Relaxed point defects in Ca4HfTiO8 (Pnnm)

Each is one defect in a periodic cell, named by the atoms that it adds and removes. Nearby atoms may have rearranged, and its site needn't be the most stable one. Unless it was free, the lattice is the bulk crystal's, which may come from another functional.

Hf in place of one Ca atom (Ca31Hf9O64Ti8, charge +2), loosely relaxed in r2SCAN:
112
Lattice="0 9.6908 -6.4074 0 -9.6908 -6.4074 -11.3639 0 -6.4074" pbc="T T T"
Hf -11.342 0.007 -19.194
O -10.079 0.479 -17.573
O -9.424 2.933 -16.11
O -10.636 -1.785 -16.026
Ti -11.338 -0.027 -15.99
O -10.102 0.427 -14.464
O -4.421 0.461 -14.476
Ca -10.96 -6.569 -14.429
O -9.786 -4.442 -14.378
Ca -8.925 -1.76 -14.424
O -6.955 -0.467 -14.441
Ca -8.137 1.717 -14.441
Ca -10.977 3.133 -14.351
O -9.795 5.268 -14.364
Ti -8.469 -4.873 -12.874
O -7.854 -3.094 -12.785
O -10.598 -1.886 -12.813
O -4.911 -1.882 -12.821
Hf -5.701 -0.006 -12.829
O -6.453 1.88 -12.828
O -9.241 3.037 -12.822
Ti -8.51 4.823 -12.842
O -7.794 6.618 -12.822
O -10.589 7.84 -12.798
O -9.404 -6.683 -12.684
O -7.312 -5.309 -11.264
O -4.133 -4.405 -11.261
O -7.245 4.39 -11.255
O -4.011 5.268 -11.274
Ca -8.079 -8.009 -11.202
Hf -10.913 -6.604 -11.171
Ca -5.289 -6.586 -11.239
O -9.959 -4.616 -11.179
Ca -6.093 -3.09 -11.226
Ca -8.932 -1.671 -11.192
Ca -3.239 -1.742 -11.207
O -6.948 -0.445 -11.182
O -1.261 -0.404 -11.166
O -4.424 0.448 -11.169
O -10.107 0.458 -11.171
Ca -2.446 1.728 -11.185
Ca -8.107 1.755 -11.204
Ca -10.956 3.073 -11.223
Ca -5.264 3.087 -11.23
O -9.785 5.28 -11.245
Ca -6.062 6.57 -11.23
Ca -8.898 7.93 -11.197
Hf -2.817 -4.86 -9.733
O -0.597 1.906 -9.719
Hf -8.539 4.837 -9.658
O -6.43 -7.909 -9.617
O -3.621 -6.725 -9.616
Hf -8.553 -4.845 -9.621
O -7.812 -2.984 -9.643
O -2.069 -2.971 -9.607
O -10.648 -1.779 -9.596
O -4.958 -1.797 -9.617
Ti -5.655 0.014 -9.628
O -6.411 1.794 -9.606
O -9.28 2.953 -9.6
O -3.586 2.958 -9.619
Hf -2.77 4.82 -9.642
O -7.735 6.698 -9.597
O -4.947 7.884 -9.609
O -1.258 -0.384 -8.098
O -4.41 0.455 -8.063
Ca -2.426 -7.892 -8.008
Ca -5.302 -6.634 -8.022
O -7.294 -5.323 -8.009
O -1.63 -5.305 -7.981
O -4.158 -4.399 -7.979
Ca -6.119 -3.053 -8.019
Ca -0.4 -3.144 -7.988
Ca -8.937 -1.738 -8.017
Ca -3.23 -1.708 -8.045
O -6.947 -0.466 -8.049
O -10.111 0.458 -8.036
Ca -8.13 1.714 -8.02
Ca -2.414 1.771 -8.03
Ca -5.264 3.062 -8.006
O -4.089 5.267 -7.981
Ca -6.071 6.607 -7.996
Ca -0.397 6.583 -7.983
Ca -3.221 7.973 -8.026
O -7.291 4.354 -7.899
O -1.586 4.394 -7.917
Ti -2.983 -4.793 -6.6
Ti -2.871 4.856 -6.49
O -3.536 -6.631 -6.402
O -2.097 -3.096 -6.41
O -4.89 -1.897 -6.424
Hf -5.684 -0.021 -6.42
Hf 0 -0.001 -6.384
O -6.465 1.864 -6.417
O -0.773 1.873 -6.409
O -3.567 3.043 -6.41
O -2.119 6.643 -6.41
O -0.627 -7.67 -6.236
Ca -0.381 -3.121 -4.801
Ca -3.227 -1.773 -4.796
O -6.937 -0.467 -4.784
O -1.268 -0.437 -4.757
O -4.424 0.43 -4.755
Ca -2.447 1.732 -4.795
O -1.546 4.396 -4.834
Ca -0.404 6.58 -4.827
O -1.231 -5.418 -4.555
O -2.058 -2.971 -3.194
Ti -5.637 -0.002 -3.219
Ti -0.013 0.014 -3.186
O -0.73 1.807 -3.192
O -1.275 -0.361 -1.587

Ti in place of one O atom (Ca32Hf8O63Ti9, charge +2), loosely relaxed in r2SCAN:
112
Lattice="0 9.6908 -6.4074 0 -9.6908 -6.4074 -11.3639 0 -6.4074" pbc="T T T"
O -10.132 0.475 -17.592
O -10.649 -1.759 -16.047
Ti -5.671 0.032 -15.987
O -9.292 2.973 -16.006
O -10.022 -4.351 -14.651
Ca -11.003 -6.607 -14.455
Ca -8.901 -1.66 -14.52
O -4.42 0.444 -14.47
O -6.942 -0.453 -14.438
O -10.076 0.401 -14.426
Ca -8.13 1.764 -14.391
Ca -10.973 3.154 -14.404
O -9.791 5.309 -14.339
O -9.223 -6.367 -12.814
Ti -7.469 -5.449 -12.817
Ti -9.551 -4.263 -12.816
O -7.801 -3.371 -12.817
O -4.944 -1.88 -12.816
Hf -5.683 0.018 -12.815
Hf -0.028 0.008 -12.815
Hf -11.348 0.08 -12.815
O -6.447 1.895 -12.814
O -9.277 3.062 -12.814
Ti -8.531 4.863 -12.814
O -10.627 7.824 -12.816
O -4.111 -4.416 -11.275
O -7.279 4.417 -11.301
O -9.792 5.308 -11.291
Ca -5.167 -6.711 -11.157
Ca -11.003 -6.607 -11.172
Ca -6.058 -3.067 -11.174
Ca -3.254 -1.728 -11.215
O -6.942 -0.453 -11.191
O -1.286 -0.413 -11.158
O -10.076 0.4 -11.203
O -4.42 0.444 -11.159
Ca -8.131 1.764 -11.236
Ca -2.454 1.769 -11.216
Ca -10.973 3.153 -11.222
Ca -5.293 3.151 -11.229
O -4.136 5.313 -11.24
Ca -6.096 6.609 -11.236
Ca -8.947 7.947 -11.232
Ca -8.164 -8.01 -11.118
Ca -8.9 -1.661 -11.11
O -7.033 -5.331 -10.975
O -10.021 -4.351 -10.98
Hf -8.53 4.856 -9.708
O -6.429 -7.907 -9.57
O -3.578 -6.727 -9.577
Hf -2.857 -4.826 -9.609
O -7.772 -2.953 -9.603
O -2.132 -2.927 -9.64
O -10.648 -1.76 -9.584
O -4.972 -1.768 -9.594
Ti -5.671 0.032 -9.643
Ti -0.033 -0.002 -9.642
O -6.429 1.784 -9.649
O -0.728 1.799 -9.587
O -9.292 2.973 -9.622
O -3.578 2.964 -9.644
Hf -2.857 4.865 -9.613
O -7.774 6.739 -9.621
O -4.971 7.924 -9.63
Hf -8.528 -4.835 -9.514
O -7.033 4.36 -8.251
Ca -0.538 -2.986 -8.065
Ca -8.163 1.68 -8.104
Ca -5.166 2.98 -8.063
Ca -6.058 6.625 -8.052
Ca -2.454 -7.923 -8.005
Ca -5.293 -6.54 -7.99
O -1.6 -5.248 -7.95
O -4.136 -4.377 -7.982
Ca -6.094 -3.082 -7.986
Ca -8.945 -1.745 -7.992
Ca -3.292 -1.701 -8.016
O -1.24 -0.472 -8.018
O -6.997 -0.391 -8.029
O -10.132 0.474 -8.039
O -4.468 0.52 -8.039
Ca -2.417 1.752 -8.025
O -1.577 4.417 -7.985
Ca -0.421 6.576 -7.995
Ca -3.253 7.963 -8.009
O -7.279 -5.274 -7.921
O -4.111 5.275 -7.948
O -0.76 -7.783 -6.406
O -3.586 -6.618 -6.407
Ti -2.839 -4.824 -6.407
O -7.804 -3.026 -6.407
O -2.173 -2.999 -6.408
O -4.966 -1.792 -6.407
Hf -5.755 0.036 -6.407
O -0.747 1.882 -6.406
O -6.6 2.079 -6.407
O -3.532 3.03 -6.406
Ti -2.88 4.866 -6.407
O -2.125 6.654 -6.408
O -1.599 -5.249 -4.864
Ca -0.538 -2.985 -4.752
Ca -3.292 -1.701 -4.8
O -1.24 -0.473 -4.797
O -6.997 -0.39 -4.786
O -4.468 0.521 -4.776
Ca -2.416 1.751 -4.788
O -1.576 4.417 -4.829
Ca -0.421 6.576 -4.822
O -2.131 -2.927 -3.178
Ti -0.032 -0.004 -3.172
O -0.728 1.798 -3.225
O -1.286 -0.413 -1.658

Ti in place of one O atom (Ca32Hf8O63Ti9, charge +4), loosely relaxed in r2SCAN:
112
Lattice="0 9.6908 -6.4074 0 -9.6908 -6.4074 -11.3639 0 -6.4074" pbc="T T T"
O -9.646 0.365 -17.843
O -10.628 -1.516 -15.998
Ti -10.247 0.562 -16.047
O -9.401 2.796 -16.026
O -6.817 -0.422 -14.48
Ca -10.899 -6.598 -14.44
O -9.702 -4.35 -14.387
Ca -8.84 -1.764 -14.381
O -4.276 0.468 -14.406
Ca -7.955 1.856 -14.382
O -9.75 5.245 -14.357
Ca -10.929 3.16 -14.322
O -9.81 0.478 -14.21
O -9.231 -6.576 -12.859
Ti -8.484 -4.815 -12.944
Ti -8.448 4.815 -12.895
O -7.747 -3.044 -12.796
O -10.563 -1.885 -12.819
O -4.905 -1.894 -12.847
Hf -5.676 -0.027 -12.761
O -6.358 1.879 -12.804
O -9.204 3.081 -12.774
O -10.616 7.767 -12.849
Hf -11.324 -0.007 -12.726
O -1.451 -0.506 -11.448
Ca -8.012 -7.656 -11.289
Ca -10.974 -6.465 -11.299
O -4.032 -4.379 -11.26
Ca -3.323 -1.885 -11.263
Ca -2.426 1.752 -11.259
O -7.191 4.388 -11.253
O -4.064 5.26 -11.276
Ca -9.028 7.703 -11.253
Ca -5.202 -6.61 -11.215
O -7.235 -5.358 -11.187
O -9.802 -4.403 -11.209
Ca -6.076 -3.185 -11.226
Ca -8.911 -1.768 -11.191
O -6.928 -0.45 -11.172
O -4.403 0.41 -11.157
Ca -8.092 1.746 -11.2
Ca -10.915 3.105 -11.192
Ca -5.233 3.068 -11.212
O -9.756 5.344 -11.188
Ca -6.009 6.475 -11.234
O -10.058 0.429 -11.133
O -6.369 -7.971 -9.664
Hf -8.548 -4.839 -9.666
Ti -5.668 -0.032 -9.707
Hf -8.45 4.835 -9.674
O -7.704 6.769 -9.653
O -3.55 -6.688 -9.599
Hf -2.761 -4.847 -9.583
O -7.754 -3.017 -9.61
O -1.903 -2.81 -9.618
O -10.599 -1.805 -9.602
O -4.964 -1.829 -9.624
Ti -0.986 -0.589 -9.618
Ti -11.31 -0.001 -9.625
O -0.632 1.472 -9.645
O -6.369 1.762 -9.598
O -3.556 2.942 -9.621
O -9.222 2.975 -9.606
Hf -2.818 4.836 -9.58
O -4.948 7.955 -9.645
Ti -5.401 -9.598 -9.399
O -10.05 0.427 -8.088
O -4.269 0.429 -8.119
Ca -2.325 -7.888 -8.012
Ca -5.201 -6.512 -7.984
O -7.255 -5.342 -7.965
O -1.499 -5.276 -8.001
O -4.053 -4.34 -8.01
Ca -6.094 -3.081 -8.008
Ca -3.304 -1.929 -7.97
Ca -8.886 -1.734 -8.024
O -6.861 -0.46 -8.031
Ca -8.091 1.693 -8.024
Ca -2.369 1.822 -7.993
Ca -5.254 3.136 -8.022
O -1.545 4.34 -8.012
O -4.089 5.267 -7.972
Ca -6.034 6.62 -8.025
Ca -0.362 6.556 -8.048
Ca -3.156 7.931 -8.004
Ca -0.329 -3.178 -7.926
O -7.211 4.438 -7.947
O -1.449 -0.494 -7.789
Hf -5.44 0.082 -6.63
Hf -11.313 -0.02 -6.52
O -2.085 6.577 -6.459
O -0.669 -7.82 -6.383
O -3.522 -6.636 -6.43
O -7.75 -3.051 -6.404
O -2.081 -3.079 -6.383
O -6.402 1.83 -6.416
O -0.698 1.88 -6.398
O -3.552 3.02 -6.405
Ti -2.84 4.828 -6.391
Ti -2.804 -4.846 -6.331
O -4.966 -1.852 -6.349
O -1.567 -5.303 -4.85
O -1.541 4.401 -4.851
Ca -0.402 6.468 -4.919
Ca -0.387 -3.065 -4.791
Ca -3.211 -1.725 -4.794
O -4.467 0.442 -4.764
Ca -2.383 1.742 -4.788
O -1.221 -0.445 -4.731
O -2.068 -2.969 -3.207
O -0.674 1.803 -3.212
O -1.213 -0.424 -1.67

Ti in place of one O atom (Ca32Hf8O63Ti9, charge +6), loosely relaxed in r2SCAN:
112
Lattice="0 9.6908 -6.4074 0 -9.6908 -6.4074 -11.3639 0 -6.4074" pbc="T T T"
O -10.192 0.422 -17.58
O -10.657 -1.775 -16.056
O -9.343 2.993 -16.058
Ti -5.711 0.048 -15.942
Ca -8.879 -1.513 -14.602
O -10.008 -4.348 -14.493
O -6.968 -0.375 -14.463
O -4.467 0.451 -14.476
Ca -11.073 -6.555 -14.424
O -10.113 0.435 -14.437
Ca -8.157 1.832 -14.385
Ca -11.003 3.134 -14.416
O -9.801 5.326 -14.368
O -9.239 -6.589 -12.815
Ti -7.575 -5.938 -12.818
Ti -9.56 -3.765 -12.816
O -7.939 -3.021 -12.817
O -10.527 -2.149 -12.811
O -5.012 -1.871 -12.818
Hf -5.723 0.036 -12.801
O -6.469 1.921 -12.816
O -3.606 2.949 -12.815
O -9.312 3.091 -12.813
Ti -8.559 4.859 -12.819
O -7.783 6.623 -12.818
O -10.664 7.804 -12.816
O -4.123 5.298 -11.356
O -4.137 -4.414 -11.253
O -7.31 4.393 -11.252
O -9.803 5.33 -11.263
Ca -8.974 7.865 -11.262
Ca -11.077 -6.558 -11.205
O -7.118 -5.297 -11.169
Ca -6.104 -3.085 -11.207
Ca -3.313 -1.757 -11.241
O -6.977 -0.372 -11.174
O -10.12 0.439 -11.158
O -4.462 0.446 -11.159
Ca -2.484 1.648 -11.181
Ca -8.155 1.837 -11.243
Ca -11.002 3.142 -11.214
Ca -5.339 3.115 -11.214
Ca -6.096 6.598 -11.228
Ca -5.161 -6.694 -11.121
O -10.009 -4.355 -11.138
O -1.317 -0.452 -11.149
Ca -8.248 -8.163 -11.033
Ca -8.88 -1.516 -11.028
Ti -5.716 0.046 -9.656
Ti -0.015 0.012 -9.723
O -3.578 2.986 -9.691
Hf -8.56 4.861 -9.707
O -6.47 -7.881 -9.605
Hf -2.862 -4.809 -9.6
O -7.792 -2.968 -9.634
O -2.193 -2.896 -9.624
O -10.657 -1.778 -9.57
O -5.033 -1.761 -9.622
O -6.47 1.81 -9.62
O -0.767 1.765 -9.595
O -9.343 2.999 -9.572
Hf -2.862 4.88 -9.611
O -7.79 6.727 -9.595
O -5.027 7.936 -9.614
O -3.583 -6.701 -9.531
Hf -8.562 -4.834 -9.521
Ca -0.527 -2.906 -8.181
Ca -8.257 1.523 -8.194
Ca -3.375 -1.548 -8.138
O -10.192 0.418 -8.052
O -4.505 0.547 -8.05
Ca -5.159 3.002 -8.106
O -7.117 4.398 -8.057
Ca -2.484 -8.041 -8.041
Ca -5.342 -6.574 -8.009
O -7.311 -5.297 -7.972
Ca -6.102 -3.092 -8
Ca -8.976 -1.82 -7.967
O -7.009 -0.428 -8.012
Ca -2.439 1.782 -8.014
O -1.595 4.419 -8.038
O -4.136 5.278 -7.976
Ca -6.102 6.608 -8.022
Ca -0.468 6.577 -7.975
Ca -3.313 7.929 -7.984
O -1.61 -5.059 -7.857
O -4.122 -4.384 -7.874
O -1.294 -0.595 -7.891
O -0.817 -7.803 -6.406
Ti -2.984 -5.069 -6.404
O -4.862 -1.792 -6.405
Hf -5.75 -0.023 -6.4
Hf -0.013 0.07 -6.421
O -0.773 1.863 -6.407
O -6.654 2.127 -6.411
O -3.579 3.048 -6.411
Ti -2.939 4.874 -6.397
O -2.172 6.632 -6.408
Hf -0.1 9.659 -6.447
O -1.609 -5.058 -4.966
O -1.252 -0.555 -4.826
O -7.023 -0.427 -4.83
O -4.499 0.557 -4.784
Ca -2.434 1.801 -4.798
O -1.607 4.415 -4.791
Ca -0.467 6.58 -4.842
Ca -3.36 -1.523 -4.679
Ca -0.521 -2.915 -4.629
O -2.196 -2.895 -3.201
Ti -0.028 0.014 -3.18
O -0.766 1.782 -3.211
O -1.339 -0.451 -1.655

Ti in place of one O atom (Ca32Hf8O63Ti9, charge +3, atomic moments summing to 0.4 μB), loosely relaxed in r2SCAN:
112
Lattice="0 9.6908 -6.4074 0 -9.6908 -6.4074 -11.3639 0 -6.4074" pbc="T T T"
O -10.139 0.462 -17.586
O -10.645 -1.77 -16.031
O -9.296 2.983 -16.014
O -10.008 -4.322 -14.632
Ca -11.018 -6.612 -14.462
Ca -8.875 -1.663 -14.538
O -4.421 0.446 -14.472
O -6.942 -0.456 -14.44
O -10.056 0.368 -14.39
Ca -8.134 1.765 -14.387
Ca -10.973 3.179 -14.409
O -9.786 5.317 -14.345
O -9.242 -6.366 -12.813
Ti -7.447 -5.518 -12.813
Ti -9.506 -4.323 -12.814
O -7.873 -3.32 -12.815
O -4.95 -1.881 -12.816
Hf -5.686 0.019 -12.815
Hf -0.022 0.004 -12.815
O -6.45 1.895 -12.814
O -9.285 3.07 -12.813
Ti -8.524 4.863 -12.813
O -10.63 7.821 -12.816
O -4.114 -4.413 -11.271
O -7.277 4.417 -11.297
O -9.787 5.316 -11.282
O -4.128 5.317 -11.254
Ca -11.019 -6.612 -11.165
Ca -6.054 -3.062 -11.174
Ca -3.26 -1.732 -11.215
O -6.941 -0.455 -11.19
O -10.056 0.367 -11.24
O -4.421 0.445 -11.158
Ca -8.134 1.764 -11.241
Ca -2.457 1.765 -11.216
Ca -5.293 3.147 -11.234
Ca -10.973 3.178 -11.217
Ca -6.089 6.612 -11.236
Ca -8.948 7.936 -11.237
Ca -8.173 -8.035 -11.103
Ca -5.162 -6.714 -11.147
Ca -8.874 -1.663 -11.092
O -1.283 -0.423 -11.149
O -7.027 -5.31 -10.994
O -10.008 -4.322 -10.996
Ti -0.047 -0.02 -9.652
O -3.578 2.966 -9.651
Hf -8.524 4.859 -9.714
Ti -5.663 -9.654 -9.579
O -6.435 -7.904 -9.571
O -3.576 -6.725 -9.572
Hf -2.858 -4.825 -9.61
O -7.767 -2.951 -9.603
O -2.13 -2.926 -9.64
O -10.644 -1.77 -9.6
O -4.971 -1.765 -9.59
Ti -5.663 0.036 -9.643
O -6.435 1.787 -9.65
O -0.721 1.786 -9.575
O -9.295 2.983 -9.614
Hf -2.859 4.866 -9.613
O -7.768 6.74 -9.621
O -4.971 7.927 -9.634
Hf -8.523 -4.832 -9.506
O -7.028 4.381 -8.226
Ca -0.555 -3.009 -8.081
Ca -8.172 1.655 -8.12
Ca -5.162 2.978 -8.074
Ca -6.055 6.63 -8.05
Ca -2.456 -7.926 -8.007
Ca -5.293 -6.543 -7.987
O -1.592 -5.245 -7.96
O -4.128 -4.374 -7.97
Ca -6.088 -3.079 -7.986
Ca -8.946 -1.756 -7.987
Ca -3.288 -1.696 -8.014
O -1.229 -0.482 -8.001
O -7 -0.391 -8.022
O -10.138 0.462 -8.044
O -4.474 0.529 -8.038
Ca -2.426 1.764 -8.03
O -1.581 4.418 -7.986
O -4.114 5.278 -7.953
Ca -0.424 6.577 -7.992
Ca -3.26 7.958 -8.009
O -7.277 -5.274 -7.924
O -0.76 -7.791 -6.407
O -3.575 -6.616 -6.408
Ti -2.848 -4.823 -6.408
O -7.8 -3.031 -6.407
O -2.144 -2.995 -6.409
O -4.962 -1.785 -6.407
Hf -5.757 0.029 -6.407
Hf -0.001 0.144 -6.407
O -0.752 1.913 -6.407
O -6.632 2.117 -6.407
O -3.54 3.031 -6.407
Ti -2.885 4.87 -6.408
O -2.13 6.654 -6.409
O -1.592 -5.245 -4.856
Ca -3.287 -1.696 -4.803
O -1.229 -0.482 -4.814
O -7 -0.391 -4.793
O -4.474 0.53 -4.776
Ca -2.424 1.763 -4.784
O -1.581 4.418 -4.831
Ca -0.425 6.578 -4.826
Ca -0.555 -3.008 -4.737
O -2.129 -2.926 -3.178
Ti -0.047 -0.021 -3.163
O -0.72 1.785 -3.238
O -1.283 -0.423 -1.667

Ti in place of one O atom (Ca32Hf8O63Ti9, charge +5, atomic moments summing to 0.9 μB), loosely relaxed in r2SCAN:
112
Lattice="0 9.6908 -6.4074 0 -9.6908 -6.4074 -11.3639 0 -6.4074" pbc="T T T"
O -9.634 0.387 -17.807
O -10.632 -1.43 -16
Ti -10.229 0.698 -16.048
O -9.463 2.672 -16.035
O -6.819 -0.407 -14.474
Ca -10.894 -6.617 -14.443
O -9.696 -4.353 -14.392
Ca -8.826 -1.738 -14.389
O -4.281 0.473 -14.412
Ca -7.931 1.865 -14.366
O -9.758 5.236 -14.368
Ca -10.934 3.194 -14.283
O -9.801 0.496 -14.237
Ti -8.472 -4.813 -12.959
O -9.228 -6.572 -12.859
O -4.916 -1.9 -12.853
Ti -8.442 4.816 -12.884
O -7.754 -3.042 -12.797
O -10.553 -1.879 -12.832
Hf -5.672 -0.027 -12.76
O -6.349 1.885 -12.796
O -9.203 3.083 -12.768
O -10.609 7.776 -12.839
Hf -11.321 -0.009 -12.726
O -1.458 -0.529 -11.422
Ca -7.985 -7.642 -11.308
Ca -10.983 -6.426 -11.341
O -4.021 -4.368 -11.258
Ca -3.347 -1.896 -11.279
Ca -2.439 1.724 -11.253
O -7.195 4.392 -11.264
O -4.067 5.261 -11.277
Ca -9.018 7.72 -11.25
Ca -5.195 -6.612 -11.216
O -7.244 -5.365 -11.176
O -9.818 -4.408 -11.187
Ca -6.081 -3.19 -11.228
Ca -8.911 -1.759 -11.193
O -6.926 -0.454 -11.17
O -4.398 0.397 -11.158
Ca -8.087 1.745 -11.193
Ca -10.914 3.092 -11.189
Ca -5.229 3.068 -11.206
O -9.753 5.352 -11.186
Ca -6.017 6.481 -11.23
O -10.063 0.434 -11.144
O -6.368 -7.958 -9.66
Hf -8.545 -4.815 -9.66
Ti -5.668 -0.037 -9.707
O -0.63 1.363 -9.652
Hf -8.449 4.839 -9.676
O -7.716 6.772 -9.651
O -3.542 -6.68 -9.597
Hf -2.763 -4.865 -9.58
O -7.763 -3.02 -9.611
O -1.849 -2.695 -9.614
O -10.596 -1.797 -9.602
O -4.965 -1.839 -9.623
Ti -1.004 -0.736 -9.612
Ti -11.311 -0.001 -9.625
O -6.36 1.76 -9.6
O -3.542 2.939 -9.623
O -9.22 2.977 -9.609
Hf -2.813 4.835 -9.571
O -4.953 7.957 -9.644
Ti -5.409 -9.597 -9.407
O -10.056 0.437 -8.078
O -4.268 0.419 -8.108
Ca -0.363 6.569 -8.052
Ca -2.326 -7.894 -8.011
Ca -5.197 -6.502 -7.978
O -7.267 -5.351 -7.972
O -1.482 -5.272 -8.026
O -4.044 -4.33 -8.019
Ca -6.099 -3.079 -8.005
Ca -8.885 -1.718 -8.024
O -6.859 -0.463 -8.033
Ca -8.082 1.691 -8.031
Ca -2.377 1.799 -8.002
Ca -5.247 3.134 -8.026
O -1.541 4.341 -8.019
O -4.088 5.264 -7.967
Ca -6.035 6.621 -8.031
Ca -3.163 7.931 -8.01
Ca -0.322 -3.22 -7.883
Ca -3.329 -1.945 -7.946
O -7.208 4.44 -7.948
O -1.459 -0.515 -7.814
Hf -5.446 0.08 -6.621
Hf -11.321 -0.023 -6.528
O -2.088 6.576 -6.465
O -0.677 -7.829 -6.37
O -3.514 -6.637 -6.429
O -7.761 -3.05 -6.406
O -2.083 -3.083 -6.38
O -6.392 1.839 -6.427
O -0.705 1.871 -6.409
O -3.541 3.019 -6.406
Ti -2.85 4.83 -6.393
Ti -2.818 -4.845 -6.311
O -4.975 -1.855 -6.341
Ca -0.398 6.437 -4.957
O -1.574 -5.298 -4.849
Ca -0.392 -3.049 -4.789
Ca -3.217 -1.721 -4.787
O -4.465 0.451 -4.764
Ca -2.384 1.734 -4.79
O -1.536 4.408 -4.842
O -1.213 -0.45 -4.74
O -2.068 -2.969 -3.207
O -0.677 1.796 -3.214
O -1.212 -0.428 -1.664

Ti in place of one Ca atom (Ca31Hf8O64Ti9, charge +2), relaxed in r2SCAN:
112
Lattice="0 9.6908 -6.4074 0 -9.6908 -6.4074 -11.3639 0 -6.4074" pbc="T T T"
O -10.031 0.357 -17.537
O -9.506 2.972 -16.185
Ti -11.285 -0.034 -16.061
O -10.638 -1.815 -16.013
O -6.959 -0.464 -14.453
O -10.087 0.429 -14.466
O -4.427 0.475 -14.472
Ca -8.146 1.726 -14.451
Ca -10.963 -6.557 -14.383
O -9.796 -4.436 -14.374
Ca -8.92 -1.767 -14.426
Ca -10.991 3.148 -14.39
O -9.8 5.271 -14.369
Ti -8.518 -4.858 -12.854
Hf -5.692 -0.004 -12.854
Ti -8.514 4.822 -12.866
O -7.846 -3.087 -12.788
O -10.598 -1.873 -12.813
O -4.908 -1.882 -12.827
O -6.46 1.88 -12.836
O -9.253 3.038 -12.833
O -7.785 6.61 -12.831
O -10.594 7.838 -12.807
O -9.459 -6.648 -12.617
O -7.304 -5.31 -11.254
O -4.134 -4.409 -11.275
O -7.243 4.37 -11.252
O -3.979 5.255 -11.276
Ca -8.13 -7.993 -11.215
Ca -5.303 -6.599 -11.246
O -9.898 -4.526 -11.228
Ca -6.09 -3.094 -11.231
Ca -8.928 -1.676 -11.197
Ca -3.235 -1.73 -11.216
O -6.945 -0.436 -11.18
O -1.239 -0.4 -11.153
O -10.117 0.468 -11.154
O -4.421 0.456 -11.179
Ca -2.408 1.73 -11.18
Ca -8.105 1.77 -11.208
Ca -10.959 3.088 -11.225
Ca -5.244 3.069 -11.235
O -9.785 5.282 -11.244
Ca -6.056 6.552 -11.235
Ca -8.898 7.895 -11.201
Ti -10.958 -6.578 -11.147
O -0.544 1.908 -9.77
Hf -2.831 -4.858 -9.736
Hf -8.564 -4.829 -9.653
Ti -11.353 0.041 -9.665
Ti -5.672 0.009 -9.656
Hf -8.532 4.825 -9.654
O -6.454 -7.912 -9.629
O -3.628 -6.725 -9.624
O -7.809 -2.976 -9.644
O -2.08 -2.971 -9.612
O -10.65 -1.76 -9.591
O -4.951 -1.79 -9.626
O -6.407 1.799 -9.611
O -9.295 2.95 -9.596
O -3.557 2.958 -9.626
Hf -2.769 4.828 -9.609
O -7.725 6.686 -9.596
O -4.948 7.881 -9.614
O -6.943 -0.471 -8.058
O -1.264 -0.375 -8.084
O -4.409 0.461 -8.058
Ca -2.439 -7.898 -8.022
Ca -5.311 -6.645 -8.034
O -7.316 -5.347 -8.018
O -1.643 -5.305 -7.987
O -4.179 -4.403 -7.994
Ca -0.406 -3.136 -7.991
Ca -6.121 -3.047 -8.032
Ca -8.935 -1.73 -8.02
Ca -3.227 -1.692 -8.048
O -10.095 0.471 -8.018
Ca -8.129 1.727 -8.024
Ca -2.414 1.762 -8.033
Ca -5.267 3.06 -8.009
O -4.084 5.26 -8.008
Ca -6.07 6.593 -7.993
Ca -0.396 6.595 -7.987
Ca -3.222 7.994 -8.033
O -7.314 4.334 -7.893
O -1.585 4.399 -7.907
Ti -3.003 -4.784 -6.628
Ti -2.862 4.851 -6.475
O -3.511 -6.628 -6.403
O -2.091 -3.111 -6.403
O -4.89 -1.902 -6.427
Hf -11.323 0.012 -6.407
Hf -5.678 -0.018 -6.435
Hf -0.012 0.005 -6.446
O -6.481 1.857 -6.416
O -0.771 1.884 -6.415
O -3.57 3.043 -6.417
O -2.126 6.644 -6.415
O -0.553 -7.633 -6.136
Ca -0.363 -3.114 -4.8
Ca -3.227 -1.772 -4.8
O -6.928 -0.483 -4.776
O -1.261 -0.421 -4.753
O -4.429 0.433 -4.763
Ca -2.452 1.736 -4.801
O -1.565 4.397 -4.848
Ca -0.405 6.58 -4.828
O -1.083 -5.436 -4.465
Ti -5.677 -0.019 -3.251
O -2.051 -2.969 -3.201
O -0.733 1.818 -3.185
O -1.296 -0.33 -1.525
